Relaxed structures: amorphous Co57P24Si19

A learned potential made each cell by melting and quenching, and DFT then relaxed it at 0 K.

A cell of the glass, with its volume free (Co56P24Si19), relaxed in r2SCAN:
99
Lattice="10.3784 0 0 0 10.3784 0 0 0 10.3784" pbc="T T T"
Co 10.087 2.499 0.303
Co 0.551 5.389 0.267
Co 2.137 7.618 0.324
Co 6.024 7.818 0.264
P 10.337 7.461 0.478
Si 2.748 5.249 0.616
Co 8.414 6.318 0.811
P 1.851 2.292 0.984
Co 4.749 4.491 1.239
Co 0.56 9.554 1.242
Si 4.738 9.577 1.173
Co 2.766 0.233 1.274
Si 6.896 1.997 1.306
P 9.39 4.303 1.335
Co 8.613 0.297 1.545
Co 4.595 1.952 1.6
Co 7.276 4.251 1.621
P 6.13 6.136 1.647
P 7.288 8.889 1.68
Co 4.05 7.09 1.889
Si 0.259 1.223 2.326
Co 9.226 8.04 2.262
P 2.412 8.516 2.349
Co 6.149 0.266 2.593
Co 8.843 2.611 2.7
Co 0.675 4.383 2.732
Si 2.247 6.022 2.95
Co 2.333 2.258 3.111
P 4.173 3.468 3.129
Si 3.94 0.564 3.319
Co 7.634 6.361 3.281
P 9.972 6.182 3.423
Co 6.251 2.646 3.488
Co 1.736 10.217 3.51
Si 5.529 7.426 3.646
Si 9.898 9.542 3.591
P 7.556 4.303 3.771
Co 7.252 8.873 3.838
Co 1.049 7.782 3.963
Si 7.822 0.846 4.077
Co 5.426 5.05 4.14
P 0.819 3.001 4.546
Co 10.072 1.165 4.586
Co 2.652 4.42 4.587
Co 3.587 6.94 4.657
P 5.706 10.081 4.798
Co 8.302 2.877 5.133
P 8.096 7.493 5.146
Co 10.255 4.795 5.191
Co 3.571 9.798 5.27
Co 4.391 2.794 5.353
P 1.516 6.208 5.519
Co 7.675 5.39 5.626
Si 1.075 9.636 5.586
Co 2.036 1.445 5.744
Co 9.063 9.466 5.688
Si 6.337 3.571 6.043
Co 6.422 1.284 6.189
Si 5.399 6.083 6.167
Co 10.012 7.132 6.195
P 8.651 1.121 6.413
Co 10.109 2.725 6.69
P 3.742 8.141 6.69
Si 3.995 1.128 6.87
Co 1.746 3.967 6.894
P 3.849 4.062 6.977
Co 3.079 6.096 7.053
Co 5.3 9.618 7.112
Si 9.17 4.957 7.269
Co 7.662 7.476 7.275
Co 0.05 0.295 7.467
Co 2.429 9.786 7.548
Si 1.439 7.642 7.593
P 9.489 8.624 7.692
P 1.496 2.006 7.776
Co 6.592 5.021 7.804
Co 5.278 2.814 8.062
Co 5.199 7.19 8.11
Co 7.988 10.248 8.093
P 6.085 0.894 8.425
Si 1.357 5.391 8.549
P 9.372 2.863 8.638
Co 9.804 6.672 8.743
P 6.519 8.756 8.715
Co 4.186 4.861 9.072
Co 0.59 8.915 9.238
Co 4.13 0.733 9.341
Si 7.379 6.456 9.257
Co 7.631 2.008 9.523
Co 1.41 0.93 9.608
Co 1.987 3.434 9.571
Co 8.543 4.482 9.6
P 2.655 9.514 9.742
Si 9.513 0.408 9.78
Si 6.322 3.982 9.826
P 4.048 6.925 9.904
P 4.059 2.87 10.036
Co 8.54 8.661 10.135
Co 6.55 10.3 10.377

A cell of the glass, with its volume free (Co58P24Si19), relaxed in r2SCAN:
101
Lattice="10.4189 0 0 0 10.4189 0 0 0 10.4189" pbc="T T T"
Co 0.655 4.439 0.139
Co 2.394 8.276 0.11
Si 3.733 10.166 0.1
Co 3.67 2.055 0.195
Co 6.694 5.027 0.154
Si 6.353 9.732 0.293
Co 1.442 0.31 0.372
Co 9.865 2.252 0.848
Co 7.509 1.081 1.002
Co 4.789 8.397 1.085
P 9.044 4.486 1.213
Co 8.202 8.758 1.192
Co 2.997 4.35 1.333
P 6.232 6.775 1.336
Si 9.632 0.035 1.379
Si 6.76 3.212 1.425
Si 3.507 6.571 1.477
Co 10.082 6.418 1.62
Si 0.773 8.568 1.746
Co 5.137 0.605 1.756
Co 1.687 2.494 1.998
Co 5.21 4.967 2.098
Si 3.031 0.612 2.434
Si 4.312 2.762 2.351
Si 1.124 4.838 2.405
Co 7.633 5.582 2.529
Co 2.776 8.403 2.787
Co 0.943 0.112 2.9
Si 7.234 10.354 2.933
Co 8.658 3.282 3.042
P 10.319 1.989 3.13
Co 6.736 8.038 3.064
Si 4.825 9.372 3.215
Co 6.481 2.043 3.293
P 8.899 7.152 3.325
Si 1.174 6.924 3.478
Co 3.266 5.954 3.63
Co 9.111 9.281 3.613
Si 5.61 6.056 4.067
Co 2.731 2.218 4.191
Co 0.693 3.693 4.235
Co 4.856 3.879 4.281
P 7.064 4.007 4.328
Si 4.774 1.414 4.554
P 0.904 9.403 4.662
Co 3.129 10.177 4.735
P 2.692 4.318 4.906
Co 8.657 5.442 4.854
Co 4.622 7.912 4.924
Co 6.251 9.864 5.044
Co 8.327 1.006 5.128
Co 0.507 1.264 5.129
Co 10.186 7.568 5.157
Co 7.083 7.41 5.308
Co 2.298 7.839 5.373
Si 9.26 3.109 5.49
P 8.448 9.22 5.686
Co 6.315 2.551 5.836
Si 0.282 5.381 5.784
Co 4.065 5.691 6.066
P 2.383 1.447 6.219
Co 3.822 3.122 6.363
Co 6.679 5.07 6.402
Co 1.205 3.426 6.649
P 3.828 9.094 6.578
Si 8.625 6.76 6.748
P 6.765 0.624 6.806
P 9.816 0.558 6.837
Co 4.519 0.701 6.76
Co 1.44 9.974 6.797
P 5.649 7.165 6.858
P 0.927 7.367 7.044
Co 9.098 4.579 7.243
Co 7.153 8.731 7.405
Co 8.286 2.103 7.483
Co 9.699 8.777 7.483
P 5.581 3.522 7.606
Si 2.987 4.475 7.948
Co 2.701 8.059 8.022
Co 0.898 5.508 8.128
Co 2.668 2.022 8.276
Co 5.216 5.619 8.432
P 0.082 3.506 8.523
P 7.431 5.395 8.607
Co 4.966 9.357 8.602
Co 0.105 1.355 8.791
Co 7.031 0.354 8.915
P 4.737 1.165 8.901
Co 9.138 6.708 8.934
P 1.318 9.561 8.933
P 8.297 8.852 9.289
P 4.294 7.431 9.453
P 8.495 1.738 9.631
Co 6.2 2.657 9.571
Co 8.7 3.909 9.589
Co 2.859 5.869 9.711
Co 6.548 7.514 9.714
P 0.787 6.616 10.077
P 1.595 2.49 10.187
Co 10.277 8.626 10.165
Si 4.611 4.25 10.271

A cell of the glass, with its volume free (Co56P24Si19), relaxed in r2SCAN:
99
Lattice="10.3692 0 0 0 10.3692 0 0 0 10.3692" pbc="T T T"
Si 1.171 5.959 0.292
Co 2.834 4.449 0.382
Co 0.705 8.197 0.391
P 7.832 0.231 0.536
Co 5.146 5.839 0.503
Co 3.336 10.203 0.542
P 3.314 2.193 0.695
Co 8.029 8.425 0.7
P 1.255 3.293 1.169
Co 9.404 6.266 1.297
Co 9.772 10.239 1.429
Si 7.064 6.509 1.473
Co 1.512 1.249 1.572
Co 4.793 3.541 1.664
Co 6.661 1.466 1.847
Si 7.094 3.717 1.835
Si 2.5 8.541 1.823
P 5.072 10.317 1.751
Si 9.153 2.062 1.941
Si 3.272 6.021 1.854
Co 4.745 8.085 1.873
P 9.691 8.281 2.394
Co 1.131 6.885 2.588
Si 5.398 5.321 2.928
P 10.095 5.109 3.011
Co 7.168 8.068 3.113
Si 7.993 10.338 3.058
Co 0.747 3.176 3.23
Co 3.553 9.933 3.274
Co 7.894 5.324 3.413
Si 5.393 2.45 3.535
Co 1.049 9.332 3.493
Si 1.878 1.12 3.746
Co 9.934 1.038 3.778
Co 5.881 0.183 3.866
Co 7.678 2.222 3.96
Co 3.601 6.607 3.983
P 5.139 8.361 4.023
Co 9.151 8.973 4.4
P 2.447 3.52 4.521
P 1.54 7.514 4.6
Si 9.47 3.308 4.689
Co 1.08 5.289 4.682
Co 3.739 1.684 4.836
Co 4.471 4.197 4.786
Co 6.043 6.323 4.825
P 8.252 7.111 4.922
Si 7.022 4.19 5.268
Co 6.832 8.835 5.448
P 3.693 9.98 5.476
P 7.216 0.59 5.594
Si 0.236 10.317 5.62
Co 1.062 2.222 5.751
Co 9.049 5.209 5.802
Co 6.017 2.359 5.888
Co 10.241 7.407 6.122
Co 9.038 1.59 6.178
P 4.407 5.851 6.196
Co 4.59 8.039 6.197
Co 1.931 8.992 6.164
Co 2.426 6.605 6.344
P 4.088 2.533 6.739
Co 2.621 4.2 6.771
Co 5.32 0.074 6.852
P 0.645 5.526 6.943
Co 2.815 0.806 7.147
Co 7.746 7.137 7.06
Co 8.603 9.621 7.055
Si 9.855 3.478 7.184
Co 7.655 3.471 7.504
Co 5.182 4.306 7.521
P 6.317 8.663 7.615
P 0.257 8.85 7.648
P 3.228 7.755 7.947
Co 0.318 0.697 8.003
P 1.575 2.438 8.032
Si 6.038 1.948 8.192
P 6.978 5.431 8.262
Co 9.148 5.539 8.336
P 8.633 1.298 8.353
Co 5.314 6.831 8.368
Co 1.028 6.965 8.555
Si 4.135 0.214 8.835
Co 3.583 2.774 8.847
Co 0.965 4.347 8.824
Si 3.582 5.219 8.836
Co 2.106 9.345 8.777
Co 6.846 10.264 9.009
Co 9.378 9.481 9.37
P 9.267 7.295 9.617
Si 5.607 3.773 9.918
Co 7.569 2.265 9.974
Co 3.161 7.268 10.098
P 0.926 0.1 10.211
P 9.562 4.353 10.183
Co 5.233 1.489 10.321
Co 10.178 2.28 10.282
Co 7.557 4.896 10.294
Si 5.877 8.013 10.256

A cell of the glass, with its volume free (Co58P24Si19), relaxed in r2SCAN:
101
Lattice="10.4196 0 0 0 10.4196 0 0 0 10.4196" pbc="T T T"
P 6.872 4.543 0.034
Co 7.817 2.673 0.488
Si 5.457 1.721 0.583
P 9.984 2.276 0.554
P 8.941 6.242 0.617
Co 6.922 10.243 0.703
Co 2.561 5.186 0.813
Co 4.306 7.302 0.948
Co 4.376 9.963 0.897
Co 9.385 0.252 1.016
Co 9.759 4.413 1.347
Si 2.646 0.916 1.406
Co 8.525 8.132 1.501
Co 6.782 6.025 1.619
Co 1.432 2.875 1.674
Si 4.724 5.125 1.706
Co 0.513 6.837 1.681
Co 2.158 8.921 1.691
Co 4.034 2.95 1.766
P 6.171 8.318 1.799
P 0.019 9.091 2.047
P 7.749 4.022 2.293
P 1.035 4.899 2.546
P 8.003 0.529 2.627
Co 6.343 1.884 2.624
Si 2.821 6.913 2.617
Co 9.192 2.326 2.694
Co 0.879 0.57 2.87
P 4.596 0.665 2.884
Co 4.207 8.847 3.07
Co 3.042 4.725 3.335
Si 9.529 7.12 3.549
Co 2.89 1.944 3.71
P 0.68 2.628 3.724
Co 7.283 7.487 3.684
Co 6.359 9.915 3.708
Si 4.957 3.353 3.795
Co 8.801 9.317 3.8
P 2.422 9.903 3.88
Co 9.68 4.48 4.146
Co 5.616 5.518 4.147
Co 0.665 8.759 4.183
Co 1.056 6.226 4.292
Co 7.284 3.493 4.386
P 5.366 7.791 4.549
P 7.79 5.623 4.603
Co 3.491 6.947 4.799
Co 8.19 0.96 4.952
Co 4.018 0.157 5.142
Si 6.031 1.452 5.137
Co 1.599 3.665 5.443
Si 3.683 4.821 5.444
Co 0.251 1.463 5.498
P 9.022 2.806 5.57
Si 7.265 8.974 5.57
P 9.838 9.872 5.627
P 1.819 7.832 5.744
Co 4.244 2.61 5.947
P 2.363 1.559 5.959
Si 5.93 4.295 6.091
Si 10.309 5.446 6.249
Co 6.71 6.68 6.186
Co 1.609 9.934 6.259
Co 8.252 4.539 6.538
Co 5.003 8.535 6.48
Co 2.093 5.887 6.555
Co 5.51 0.489 7.158
Si 7.844 0.531 7.256
Co 10.269 3.192 7.437
Si 3.824 6.923 7.404
P 3.464 9.798 7.383
Co 3.982 4.646 7.715
P 10.191 7.27 7.751
Co 7.099 8.813 7.76
Co 9.737 9.435 7.762
Si 0.646 0.977 7.858
Co 2.412 2.556 7.965
P 4.679 2.545 8.085
P 1.622 4.559 8.064
Co 1.734 8.04 8.095
Co 6.391 4.649 8.264
P 7.197 6.637 8.32
Si 8.137 3.062 8.379
Co 6.43 1.726 9.022
Co 4.084 8.44 9.043
Co 3.931 0.69 9.139
Co 9.155 1.223 9.09
Co 8.682 5.035 9.209
Co 8.806 7.542 9.341
P 5.787 9.909 9.25
Si 4.828 6.135 9.474
Co 0.501 6.129 9.607
P 8.554 9.606 9.729
Co 0.731 3.774 9.803
Si 2.318 9.716 9.848
Co 1.246 1.257 10.006
Co 4.842 3.871 9.978
Co 6.356 7.906 10.01
Si 2.824 2.913 10.209
Si 2.29 7.32 10.287
Co 0.334 8.751 10.268
